Relaxed structures from a DFT study of these cases:
- MoCl5 adsorbed on a full inhibitor layer of acetic acid (bound by AcOH + OH* → C2H3O2* + H2O; 6.7 per nm²) on amorphous HfO2 with 6.7 OH per nm²
- the reaction MoCl5 → MoCl4* + Cl* at a full inhibitor layer of acetic acid (bound by AcOH + OH* → C2H3O2* + H2O; 6.7 per nm²) on amorphous HfO2 with 6.7 OH per nm²
- MoCl5 adsorbed on a full inhibitor layer of acetic acid (bound by AcOH + OH* → C2H3O2* + H2O; 6.7 per nm²), less one molecule per cell, on amorphous HfO2 with 6.7 OH per nm²
- the reaction O-H* + MoCl5 → O-MoCl4* + HCl at a full inhibitor layer of acetic acid (bound by AcOH + OH* → C2H3O2* + H2O; 6.7 per nm²), less one molecule per cell, on amorphous HfO2 with 6.7 OH per nm²
- the reaction MoCl5 → MoCl4* + Cl* at a full inhibitor layer of acetic acid (bound by AcOH + OH* → C2H3O2* + H2O; 6.7 per nm²), less one molecule per cell, on amorphous HfO2 with 6.7 OH per nm²

They can include metastable forms and reference structures, such as a clean host or a free molecule. Learned potentials proposed many of the starting structures, and made any amorphous part.

A slab (C14Cl4H27Hf28MoO70, net moment 1 μB), relaxed in r2SCAN+rVV10 with the first 49 atoms held:
144
Lattice="11.0452 0 0 -0.3012 10.8186 0 0 0 32.5" pbc="T T F"
H 3.936 6.808 6
O 4.147 7.473 6.655
H 0.503 1.544 7.021
H 2.618 3.776 7.005
O 1.034 0.885 7.479
O 1.971 3.436 7.627
H 6.892 8.544 7.691
O 1.544 9.102 7.869
O 9.528 8.735 8.066
Hf 3.057 7.979 8.209
H 4.377 10.627 8.22
O 2.018 6.307 8.3
O 4.565 9.685 8.312
O 6.901 8.257 8.61
Hf -0.088 9.996 8.559
O 10.165 4.413 8.75
Hf 2.333 1.742 8.914
O 4.261 1.958 8.916
Hf 1.026 4.792 8.981
H 6.879 6.044 8.958
O 9.872 0.572 9.287
O 6.962 5.309 9.578
O 7.571 2.533 9.751
Hf 8.725 8.243 9.782
O 1.72 0.124 9.932
Hf 5.617 9.168 10.042
O 1.548 3.061 10.13
Hf 8.717 4.309 10.109
O 3.958 7.954 10.117
Hf 5.618 2.347 10.356
O 9.403 6.454 10.389
O 10.53 9.066 10.431
O 5.564 0.263 10.567
Hf 8.797 1.012 10.78
O 7.66 9.826 10.836
O 0.983 5.385 10.872
O 5.046 4.194 10.951
O 6.887 7.56 10.973
O 9.74 2.813 11.216
Hf 6.206 5.764 11.69
O 1.466 8.172 11.661
Hf 0.733 10.249 11.7
Hf -0.152 6.857 11.828
Hf 0.517 3.438 11.92
O 7.726 4.499 11.956
O 4.279 2.079 12.061
O 6.846 1.814 12.203
Hf 3.387 7.977 12.179
O 5.192 9.052 12.168
O 9.966 0.176 12.213
O 0.997 1.496 12.322
O 4.17 6.108 12.339
O 2.796 10.149 12.538
O 10.298 5.02 12.566
Hf 5.214 0.306 12.662
Hf 4.009 3.992 12.668
O 9.394 8.084 12.781
Hf 7.398 8.677 12.774
O 2.148 3.896 13.37
O 6.765 6.829 13.472
O 6.688 10.449 13.514
Hf 7.336 3.129 13.699
O 5.588 4.143 13.742
O 0.389 9.888 13.68
Hf 10.694 1.049 13.922
O 0.429 6.824 13.915
O 8.754 1.718 14.241
O 10.936 3.1 14.186
O 2.998 8.078 14.238
O 4.283 0.378 14.512
Hf 10.232 5.096 14.533
Hf 2.203 10.032 14.612
O 8.246 4.672 14.758
Hf 10.133 8.609 14.874
O 7.935 8.73 14.864
O 1.539 1.148 15.01
Hf 7.904 0.127 15.235
O 6.436 1.808 15.203
Hf 1.728 3.14 15.265
O 9.603 10.567 15.281
Hf 7.437 6.682 15.403
O 9.438 6.739 15.423
Hf 1.85 6.848 15.462
O 0.831 4.986 15.729
O 1 8.683 15.766
O 3.421 5.635 15.861
O 5.66 7.843 16.041
O 3.675 2.908 16.12
Hf 4.843 1.232 16.239
O 5.791 10.062 16.227
O 2.99 10.402 16.643
C 5.52 8.889 16.704
Cl 6.414 4.815 17.006
O 0.729 2.644 17.138
O 9.718 8.701 17.085
O 8.129 0.705 17.302
Hf 3.983 4.606 17.378
O 7.874 7.461 17.378
H 0.665 0.053 17.603
O 1.68 7.022 17.647
C 2.753 0.14 17.7
C 8.85 8.161 17.808
O 6.115 1.396 17.965
H 3.969 8.559 18.091
C 5.022 8.832 18.108
H 1.085 9.38 18.124
O 3.384 1.097 18.176
C 7.344 1.155 18.18
C 1.098 3.259 18.172
O 2.107 4.027 18.173
C 1.164 10.461 18.23
O 3.498 6.2 18.639
H 5.55 8.039 18.636
H 5.136 9.791 18.61
C 2.355 6.764 18.676
O 4.657 3.669 19.192
C 8.941 8.342 19.295
H 1.027 10.8 19.255
H 10.822 2.18 19.448
C 0.31 3.126 19.429
C 7.88 1.416 19.549
H 10.609 3.926 19.452
H 9.71 9.068 19.55
H 8.839 0.923 19.682
H 8.004 2.495 19.688
O 6.341 6.427 19.723
H 7.977 8.65 19.701
H 9.17 7.381 19.761
H 0.895 7.694 19.941
C 1.817 7.126 20.019
H 4.71 1.129 20.191
H 7.173 1.083 20.307
H 0.944 3.249 20.304
C 5.027 3.219 20.303
H 1.642 6.202 20.575
H 2.578 7.668 20.584
H 3.352 2.032 20.806
C 4.439 1.957 20.845
O 5.916 3.782 21.016
Cl 8.653 4.772 21.245
Mo 6.509 5.735 21.214
H 4.778 1.781 21.861
Cl 4.44 5.933 22.271
Cl 7.311 7.45 22.55

A slab (C14Cl5H28Hf28MoO70, net moment 1 μB), relaxed in r2SCAN+rVV10 with the first 49 atoms held:
146
Lattice="11.0452 0 0 -0.3012 10.8186 0 0 0 32.5" pbc="T T F"
H 3.936 6.808 6
O 4.147 7.473 6.655
H 0.503 1.544 7.021
H 2.618 3.776 7.005
O 1.034 0.885 7.479
O 1.971 3.436 7.627
H 6.892 8.544 7.691
O 1.544 9.102 7.869
O 9.528 8.735 8.066
Hf 3.057 7.979 8.209
H 4.377 10.627 8.22
O 2.018 6.307 8.3
O 4.565 9.685 8.312
O 6.901 8.257 8.61
Hf -0.088 9.996 8.559
O 10.165 4.413 8.75
Hf 2.333 1.742 8.914
O 4.261 1.958 8.916
Hf 1.026 4.792 8.981
H 6.879 6.044 8.958
O 9.872 0.572 9.287
O 6.962 5.309 9.578
O 7.571 2.533 9.751
Hf 8.725 8.243 9.782
O 1.72 0.124 9.932
Hf 5.617 9.168 10.042
O 1.548 3.061 10.13
Hf 8.717 4.309 10.109
O 3.958 7.954 10.117
Hf 5.618 2.347 10.356
O 9.403 6.454 10.389
O 10.53 9.066 10.431
O 5.564 0.263 10.567
Hf 8.797 1.012 10.78
O 7.66 9.826 10.836
O 0.983 5.385 10.872
O 5.046 4.194 10.951
O 6.887 7.56 10.973
O 9.74 2.813 11.216
Hf 6.206 5.764 11.69
O 1.466 8.172 11.661
Hf 0.733 10.249 11.7
Hf -0.152 6.857 11.828
Hf 0.517 3.438 11.92
O 7.726 4.499 11.956
O 4.279 2.079 12.061
O 6.846 1.814 12.203
Hf 3.387 7.977 12.179
O 5.192 9.052 12.168
O 9.949 0.151 12.226
O 0.98 1.464 12.309
O 4.197 6.089 12.336
O 10.303 5.011 12.564
O 2.814 10.159 12.551
Hf 5.178 0.287 12.691
Hf 3.982 4.004 12.714
O 9.411 8.063 12.792
Hf 7.409 8.683 12.764
O 2.109 3.764 13.257
O 6.785 6.806 13.44
O 6.695 10.449 13.508
Hf 7.406 3.064 13.695
O 0.423 9.86 13.688
Hf 10.724 1.022 13.921
O 0.478 6.786 13.88
O 5.555 4.032 13.974
O 10.941 3.083 14.196
O 3.059 8.097 14.215
O 8.778 1.696 14.258
Hf 10.281 5.082 14.531
O 4.347 0.319 14.575
O 8.298 4.648 14.679
Hf 2.242 10.051 14.654
O 7.984 8.742 14.848
O 3.386 5.333 14.949
Hf 10.191 8.601 14.9
O 1.526 1.111 15.018
Hf 7.934 0.066 15.241
O 6.508 1.79 15.318
Hf 1.739 3.131 15.259
Hf 1.945 6.792 15.337
O 9.648 10.552 15.3
Hf 7.519 6.672 15.353
O 9.522 6.717 15.445
O 3.687 2.69 15.761
O 0.889 4.98 15.751
O 5.624 7.821 15.768
O 1.055 8.601 15.773
Hf 4.768 4.409 15.946
O 5.801 9.984 16.18
Hf 4.954 1.122 16.413
H 9.331 2.969 16.391
O 6.462 5.349 16.494
C 5.552 8.772 16.563
O 3.015 10.37 16.708
O 9.759 8.647 17.125
O 0.811 2.652 17.162
H 9.777 4.488 17.236
O 8.227 0.467 17.319
O 7.869 7.461 17.346
C 9.591 3.414 17.352
O 2.503 6.889 17.406
H 6.662 5.076 17.501
O 5.429 3.065 17.566
O 3.831 5.135 17.707
H 0.426 10.634 17.659
C 2.797 0.146 17.762
C 8.892 8.067 17.817
C 10.85 2.818 17.885
C 5.168 8.533 17.985
H 8.768 3.307 18.054
H 4.084 8.621 18.069
O 6.199 0.728 18.195
O 3.438 1.125 18.177
C 3.19 6.132 18.152
C 7.441 0.555 18.312
H 5.474 7.527 18.254
C 1.248 10.452 18.36
H 1.302 9.365 18.452
C 5.861 3.511 18.721
H 5.616 9.263 18.652
O 6.582 4.519 18.78
O 10.861 2.453 19.114
H 1.348 0.13 19.306
C 9.026 8.044 19.311
Cl 0.261 5.322 19.506
C 3.302 6.41 19.612
H 9.163 7.006 19.624
H 9.87 8.639 19.649
C 8.041 0.478 19.675
H 8.675 10.745 19.655
H 4.725 2.053 19.817
H 8.101 8.391 19.772
H 4.358 6.47 19.88
H 2.772 7.316 19.892
H 8.285 1.494 20.002
C 5.445 2.842 19.983
H 2.886 5.56 20.155
H 7.34 0.061 20.396
H 6.329 2.46 20.491
H 5.028 3.615 20.631
Cl 2.286 3.08 20.79
Mo -0.007 3.419 20.889
Cl 8.751 3.825 20.968
Cl 10.815 1.309 21.808
Cl 0.209 4.57 22.826

A slab (C14Cl5H28Hf28MoO70, net moment 1 μB), relaxed in r2SCAN+rVV10 with the first 49 atoms held:
146
Lattice="11.0452 0 0 -0.3012 10.8186 0 0 0 32.5" pbc="T T F"
H 3.936 6.808 6
O 4.147 7.473 6.655
H 0.503 1.544 7.021
H 2.618 3.776 7.005
O 1.034 0.885 7.479
O 1.971 3.436 7.627
H 6.892 8.544 7.691
O 1.544 9.102 7.869
O 9.528 8.735 8.066
Hf 3.057 7.979 8.209
H 4.377 10.627 8.22
O 2.018 6.307 8.3
O 4.565 9.685 8.312
O 6.901 8.257 8.61
Hf -0.088 9.996 8.559
O 10.165 4.413 8.75
Hf 2.333 1.742 8.914
O 4.261 1.958 8.916
Hf 1.026 4.792 8.981
H 6.879 6.044 8.958
O 9.872 0.572 9.287
O 6.962 5.309 9.578
O 7.571 2.533 9.751
Hf 8.725 8.243 9.782
O 1.72 0.124 9.932
Hf 5.617 9.168 10.042
O 1.548 3.061 10.13
Hf 8.717 4.309 10.109
O 3.958 7.954 10.117
Hf 5.618 2.347 10.356
O 9.403 6.454 10.389
O 10.53 9.066 10.431
O 5.564 0.263 10.567
Hf 8.797 1.012 10.78
O 7.66 9.826 10.836
O 0.983 5.385 10.872
O 5.046 4.194 10.951
O 6.887 7.56 10.973
O 9.74 2.813 11.216
Hf 6.206 5.764 11.69
O 1.466 8.172 11.661
Hf 0.733 10.249 11.7
Hf -0.152 6.857 11.828
Hf 0.517 3.438 11.92
O 7.726 4.499 11.956
O 4.279 2.079 12.061
O 6.846 1.814 12.203
Hf 3.387 7.977 12.179
O 5.192 9.052 12.168
O 9.952 0.179 12.237
O 0.984 1.477 12.297
O 4.187 6.108 12.339
O 10.276 5.02 12.557
O 2.821 10.155 12.56
Hf 5.183 0.302 12.671
Hf 4.017 4.009 12.687
O 9.409 8.1 12.79
Hf 7.402 8.704 12.769
O 2.123 3.803 13.267
O 6.778 6.84 13.45
O 6.679 10.471 13.522
Hf 7.383 3.117 13.641
O 5.628 4.077 13.726
O 0.415 9.907 13.692
Hf 10.747 1.067 13.938
O 0.463 6.782 13.895
O -0.082 3.116 14.179
O 3.016 8.059 14.239
O 8.781 1.728 14.263
Hf 10.216 5.082 14.526
O 4.327 0.423 14.556
Hf 2.232 10.067 14.637
O 8.239 4.633 14.819
Hf 10.139 8.629 14.873
O 7.933 8.757 14.867
O 1.623 1.201 14.979
Hf 7.917 0.134 15.244
Hf 1.83 3.276 15.228
O 3.218 5.178 15.26
O 9.629 10.583 15.3
O 6.506 1.849 15.353
Hf 7.426 6.69 15.375
O 9.442 6.747 15.358
Hf 1.839 6.813 15.418
O 1.023 8.672 15.746
O 0.76 4.967 15.784
H 6.589 4.383 16.058
O 5.67 7.806 16.091
O 3.745 2.917 16.212
O 6.112 5.214 16.216
O 5.785 10.017 16.189
Hf 4.88 1.223 16.333
H 9.232 3.049 16.584
C 5.598 8.872 16.741
O 3.022 10.36 16.667
Hf 4.248 4.839 16.944
O 0.728 2.579 17.051
O 9.672 8.667 17.066
O 3.167 6.723 17.317
O 8.19 0.53 17.358
O 7.946 7.269 17.416
H 0.697 0.034 17.477
H 9.746 4.494 17.503
C 9.584 3.409 17.551
C 2.775 0.114 17.72
O 1.032 6.937 17.677
C 8.895 8.029 17.811
C 10.898 2.8 17.877
O 6.14 1.027 18.087
H 1.045 9.4 18.136
O 3.435 1.031 18.225
C 2.165 6.954 18.157
C 5.358 8.833 18.215
C 1.142 10.482 18.187
C 7.364 0.818 18.276
H 8.845 3.217 18.325
O 5.571 3.6 18.264
H 4.999 7.861 18.524
H 4.718 9.647 18.548
H 6.337 8.985 18.68
O 5.136 5.657 18.829
Cl 2.506 4.119 18.907
O 0.071 2.5 19.142
C 5.713 4.559 19.089
H 1.238 0.059 19.178
C 9.084 8.2 19.29
H 10.077 7.828 19.549
H 9.068 9.264 19.529
C 2.463 7.319 19.566
H 2.708 8.385 19.595
C 7.872 0.89 19.685
H 8.958 0.896 19.719
H 3.324 6.765 19.933
H 8.332 7.662 19.863
H 7.549 4.159 20.095
H 7.497 0.023 20.235
H 7.466 1.77 20.182
Cl 10.508 5.194 20.201
H 1.585 7.141 20.183
C 6.511 4.395 20.337
Mo 0.862 3.358 20.684
H 6.1 3.562 20.911
H 6.482 5.305 20.93
Cl 2.213 1.557 21.164
Cl 10.334 2.565 22.123
Cl 2.015 4.68 22.118
